Relaxed point defects in Hg2Cd2ZnSe5 (I-4m2)

Each is one defect in a periodic cell, named by the atoms that it adds and removes. Nearby atoms may have rearranged, and its site needn't be the most stable one. Unless it was free, the lattice is the bulk crystal's, which may come from another functional.

One interstitial Ni atom (Cd10Hg10NiSe25Zn5, charge +2, atomic moments summing to 1.7 μB), loosely relaxed in r2SCAN+rVV10:
51
Lattice="8.4785 4.2392 0 4.2392 -8.4785 0 2.1196 2.1196 -15.2136" pbc="T T T"
Zn 6.376 -2.184 -15.205
Zn 10.619 2.057 -15.21
Se 10.633 -4.277 -13.968
Se 6.368 -0.049 -13.963
Se 10.606 4.195 -13.955
Se 6.354 -4.307 -13.901
Se 10.647 -0.067 -13.913
Cd 8.523 -4.338 -12.44
Cd 4.252 -0.132 -12.434
Cd 8.486 -0.093 -12.443
Cd 8.497 4.126 -12.414
Cd 12.732 -0.081 -12.328
Se 8.417 -2.209 -10.871
Se 4.365 2.02 -10.886
Se 8.474 2.01 -10.855
Se 4.231 -2.2 -10.801
Se 12.734 -2.306 -10.664
Hg 6.643 -6.186 -9.281
Hg 6.33 -2.004 -9.251
Hg 10.566 2.215 -9.284
Hg 10.352 -1.85 -9.245
Hg 6.422 2.219 -9.224
Ni 12.732 -3.19 -8.413
Se 6.469 -4.155 -7.653
Se 6.291 0.068 -7.651
Se 10.704 -4.145 -7.643
Se 2.037 0.072 -7.645
Se 10.612 0.12 -7.598
Hg 4.32 -4.352 -6.139
Hg 8.426 -0.066 -6.11
Hg 8.348 -4.188 -5.833
Hg 4.453 -0.098 -5.802
Hg 8.495 4.192 -5.716
Se 4.279 -6.3 -4.381
Se 4.218 -2.262 -4.443
Se 8.505 -2.057 -4.385
Se 8.496 1.994 -4.406
Se 4.279 2.109 -4.425
Cd 6.33 -2.169 -2.852
Cd 6.414 -6.384 -2.815
Cd 2.131 -2.16 -2.823
Cd 10.628 -2.132 -2.816
Cd 6.393 2.079 -2.814
Se 6.38 -4.27 -1.271
Se 10.625 -4.267 -1.299
Se 6.384 -0.059 -1.288
Se 2.139 -0.033 -1.291
Se 10.618 -0.031 -1.263
Zn 8.512 -4.274 -0.017
Zn 4.264 -0.044 -0.022
Zn 8.497 4.201 -0.011

One interstitial Ni atom (Cd10Hg10NiSe25Zn5, charge +4, atomic moments summing to 1.7 μB), loosely relaxed in r2SCAN+rVV10:
51
Lattice="8.4785 4.2392 0 4.2392 -8.4785 0 2.1196 2.1196 -15.2136" pbc="T T T"
Zn 6.379 -2.128 -15.198
Se 10.598 -4.216 -13.986
Se 10.595 4.252 -13.987
Se 6.352 -4.261 -13.927
Se 6.363 0.025 -13.941
Se 10.611 0.012 -13.903
Cd 4.223 -0.052 -12.456
Cd 8.48 4.279 -12.49
Cd 8.502 -4.184 -12.447
Cd 12.732 -0.111 -12.385
Cd 8.477 0.093 -12.426
Se 4.239 -2.176 -10.888
Se 8.43 -2.049 -10.894
Se 4.243 2.123 -10.94
Se 8.446 2.239 -10.693
Se 12.726 -2.258 -10.611
Hg 6.34 -2.126 -9.323
Hg 6.628 -6.33 -9.161
Hg 10.331 -2.05 -9.185
Hg 10.789 1.96 -9.211
Hg 6.113 2.114 -9.165
Ni 8.452 4.195 -9.21
Se 6.439 -4.194 -7.67
Se 10.836 -4.215 -7.67
Se 1.866 -0.023 -7.731
Se 6.223 -0.037 -7.681
Se 10.55 -0.018 -7.562
Hg 4.289 -4.253 -6.152
Hg 8.328 0.004 -6.12
Hg 8.23 -4.153 -5.797
Hg 4.479 -0.084 -5.752
Hg 8.552 4.219 -5.574
Se 4.288 -6.233 -4.407
Se 4.213 -2.242 -4.413
Se 8.515 -2.018 -4.407
Se 8.475 1.982 -4.372
Se 4.273 2.138 -4.431
Cd 6.402 -6.339 -2.814
Cd 2.119 -2.146 -2.793
Cd 6.362 -2.116 -2.847
Cd 10.642 -2.081 -2.832
Cd 6.36 2.138 -2.78
Se 6.364 -4.218 -1.28
Se 10.6 -4.194 -1.296
Se 2.129 0.009 -1.312
Se 6.361 -0.009 -1.284
Se 10.618 -0.001 -1.243
Zn 4.249 -8.463 -0.043
Zn 8.48 -4.205 -0.019
Zn 4.24 0.008 -0.025
Zn 8.481 -0.006 -0.015

One interstitial Ni atom (Cd10Hg10NiSe25Zn5, charge +1, atomic moments summing to 0.9 μB), relaxed in r2SCAN+rVV10:
51
Lattice="8.4785 4.2392 0 4.2392 -8.4785 0 2.1196 2.1196 -15.2136" pbc="T T T"
Zn 10.575 2.123 -15.209
Se 10.525 -4.225 -13.954
Se 6.308 -0.015 -13.992
Se 6.357 -4.25 -13.936
Se 10.548 0.008 -13.92
Se 10.58 4.245 -13.929
Cd 4.234 0.045 -12.396
Cd 8.401 -0.034 -12.421
Cd 12.699 -0.016 -12.429
Cd 8.424 4.26 -12.445
Cd 8.446 -4.252 -12.337
Se 4.383 -2.12 -10.874
Se 8.23 2.124 -10.904
Se 8.305 -2.106 -10.795
Se 12.627 -2.121 -10.835
Se 4.291 2.108 -10.763
Hg 10.561 2.116 -9.813
Hg 6.316 -6.255 -9.4
Hg 10.451 -2.274 -9.356
Hg 6.311 -2.176 -8.992
Hg 6.335 2.15 -9.006
Se 6.287 -4.366 -7.56
Se 2.208 0.004 -7.634
Se 10.628 -0.005 -7.644
Se 10.612 -4.151 -7.535
Se 6.334 -0.006 -7.518
Ni 9.934 2.129 -7.313
Hg 8.433 -4.21 -6.016
Hg 8.524 0.07 -5.977
Hg 8.58 4.194 -5.99
Hg 4.176 -4.297 -5.907
Hg 4.235 -0.003 -5.868
Se 4.208 -6.43 -4.39
Se 4.222 -2.157 -4.369
Se 8.438 -2.084 -4.449
Se 4.214 2.17 -4.399
Se 8.433 2.133 -4.329
Cd 10.538 -2.147 -2.872
Cd 6.333 -6.35 -2.842
Cd 2.114 -2.135 -2.797
Cd 6.363 -2.099 -2.836
Cd 6.28 2.137 -2.784
Se 6.326 -4.228 -1.298
Se 10.559 -4.219 -1.251
Se 2.093 0.007 -1.289
Se 6.333 0.005 -1.263
Se 10.561 -0.04 -1.29
Zn 4.205 -4.265 -0.029
Zn 8.427 -4.222 -0.004
Zn 12.7 -4.237 -0.005
Zn 4.205 0.008 -0.01

One interstitial Ni atom (Cd10Hg10NiSe25Zn5, charge +3, atomic moments summing to 2.5 μB), relaxed in r2SCAN+rVV10:
51
Lattice="8.4785 4.2392 0 4.2392 -8.4785 0 2.1196 2.1196 -15.2136" pbc="T T T"
Zn 6.375 -2.126 -15.194
Se 10.598 -4.23 -13.978
Se 10.601 4.238 -13.976
Se 6.36 -4.268 -13.925
Se 6.364 0.02 -13.932
Se 10.6 0.002 -13.904
Cd 8.482 4.273 -12.488
Cd 8.503 -4.189 -12.432
Cd 12.729 -0.056 -12.402
Cd 4.226 -0.044 -12.438
Cd 8.471 0.063 -12.408
Se 4.244 -2.165 -10.862
Se 8.437 -2.063 -10.865
Se 4.248 2.123 -10.921
Se 8.442 2.237 -10.688
Se 12.716 -2.242 -10.635
Hg 6.34 -2.131 -9.29
Hg 6.573 -6.253 -9.196
Hg 10.379 -1.989 -9.182
Hg 6.136 2.041 -9.16
Hg 10.746 1.956 -9.215
Ni 8.448 4.217 -9.222
Se 1.896 0.006 -7.759
Se 10.794 -4.219 -7.701
Se 6.435 -4.186 -7.636
Se 6.281 -0.053 -7.639
Se 10.582 0 -7.527
Hg 4.314 -4.28 -6.064
Hg 8.38 0.029 -6.032
Hg 8.349 -4.165 -5.866
Hg 4.423 -0.066 -5.812
Hg 8.534 4.228 -5.739
Se 4.248 2.136 -4.453
Se 4.263 -6.294 -4.389
Se 4.199 -2.208 -4.417
Se 8.52 -2.05 -4.408
Se 8.463 2.055 -4.367
Cd 6.354 -2.127 -2.868
Cd 6.388 -6.345 -2.823
Cd 2.108 -2.136 -2.798
Cd 10.625 -2.096 -2.809
Cd 6.335 2.128 -2.804
Se 6.356 -4.224 -1.285
Se 10.59 -4.22 -1.284
Se 2.133 0.008 -1.301
Se 6.365 -0.019 -1.301
Se 10.614 0.002 -1.244
Zn 8.468 -4.219 -0.02
Zn 0.009 0.002 -0.04
Zn 4.25 -0.002 -0.032
Zn 8.476 -0.014 -0.017

One interstitial Ni atom (Cd20Hg20NiSe50Zn10), relaxed in r2SCAN+rVV10:
101
Lattice="12.7177 -4.2392 0 -4.2392 -12.7177 0 2.1196 2.1196 -15.2136" pbc="T T T"
Zn 6.404 -10.575 -15.185
Zn 10.596 -6.378 -15.209
Zn 2.13 -2.132 -15.205
Zn 6.385 -2.145 -15.21
Zn 10.578 -2.089 -15.206
Se 10.555 -4.233 -13.969
Se 2.123 0.008 -13.953
Se 6.409 0.02 -13.984
Se 6.351 -12.697 -13.913
Se 10.615 -12.71 -13.927
Se 2.139 -8.46 -13.898
Se 6.383 -8.462 -13.891
Se 10.556 -8.494 -13.94
Se 2.122 -4.254 -13.928
Se 6.421 -4.274 -13.943
Cd 4.278 0.081 -12.451
Cd 8.49 -12.683 -12.375
Cd -0.039 -4.256 -12.412
Cd 4.271 -4.316 -12.424
Cd 12.676 -4.222 -12.439
Cd 4.227 -12.704 -12.339
Cd 0.004 -8.507 -12.339
Cd 4.252 -8.44 -12.32
Cd 8.482 -8.411 -12.293
Cd 8.49 -4.301 -12.306
Se 4.595 -2.111 -11.01
Se 8.429 -14.839 -10.852
Se 12.815 -6.351 -10.914
Se 0.042 -10.616 -10.773
Se 4.263 -10.584 -10.785
Se 8.492 -10.585 -10.793
Se -0.057 -6.351 -10.818
Se 8.487 -2.126 -10.806
Se 8.779 -6.351 -10.699
Se 4.295 -6.333 -10.742
Hg 2.495 -2.12 -9.62
Hg -2.173 -10.596 -9.319
Hg 2.065 -6.422 -9.294
Hg 6.579 -6.399 -9.336
Hg 2.185 -10.59 -9.156
Hg 6.395 -10.613 -9.173
Hg 10.586 -2.136 -9.194
Hg 10.574 -10.637 -9.142
Hg 11.093 -6.36 -8.966
Hg 6.497 -2.16 -9.04
Se 2.092 -12.705 -7.568
Se 6.375 -12.732 -7.602
Se -2.098 -8.552 -7.617
Se 6.353 -8.453 -7.637
Se 10.6 -8.518 -7.554
Se 2.12 -8.445 -7.6
Se 6.299 -4.336 -7.61
Se 2.163 -4.249 -7.616
Se 2.193 0.003 -7.606
Se 10.603 -4.206 -7.545
Ni 1.409 -2.118 -7.397
Hg 8.502 -12.799 -6.011
Hg 4.243 -12.733 -6.021
Hg 4.257 -8.47 -6.021
Hg 8.426 -8.513 -6.011
Hg 0 -8.379 -5.993
Hg 12.772 -4.401 -5.987
Hg 8.401 -4.278 -6.037
Hg 0.035 -4.046 -5.986
Hg -0.012 -12.681 -5.905
Hg 4.208 -4.223 -5.938
Se 8.498 -14.919 -4.439
Se 4.265 -10.597 -4.44
Se 8.504 -10.646 -4.44
Se 0.021 -10.522 -4.397
Se 4.243 -6.373 -4.395
Se 8.485 -6.382 -4.418
Se 0.009 -6.257 -4.442
Se 4.266 -2.106 -4.36
Se 8.489 -2.142 -4.437
Se -0.027 -2.108 -4.193
Cd 6.376 -14.848 -2.889
Cd -2.121 -10.582 -2.863
Cd 2.157 -10.573 -2.866
Cd 6.387 -10.627 -2.881
Cd 10.619 -10.598 -2.872
Cd 2.105 -6.365 -2.859
Cd 6.373 -6.363 -2.856
Cd 2.177 -2.114 -2.763
Cd 6.411 -2.083 -2.829
Cd 10.5 -6.355 -2.742
Se -2.087 -12.679 -1.259
Se 2.169 -12.675 -1.281
Se 6.373 -12.735 -1.298
Se -2.099 -8.469 -1.287
Se 2.15 -8.473 -1.276
Se 6.384 -8.504 -1.32
Se 10.597 -8.513 -1.251
Se 2.139 -4.267 -1.253
Se 6.367 -4.233 -1.303
Se 10.587 -4.202 -1.252
Zn -4.23 -12.706 -0.004
Zn 0.051 -12.669 -0.004
Zn 8.493 -12.713 -0.015
Zn 0.029 -8.484 -0.006
Zn 4.292 -8.498 -0.016
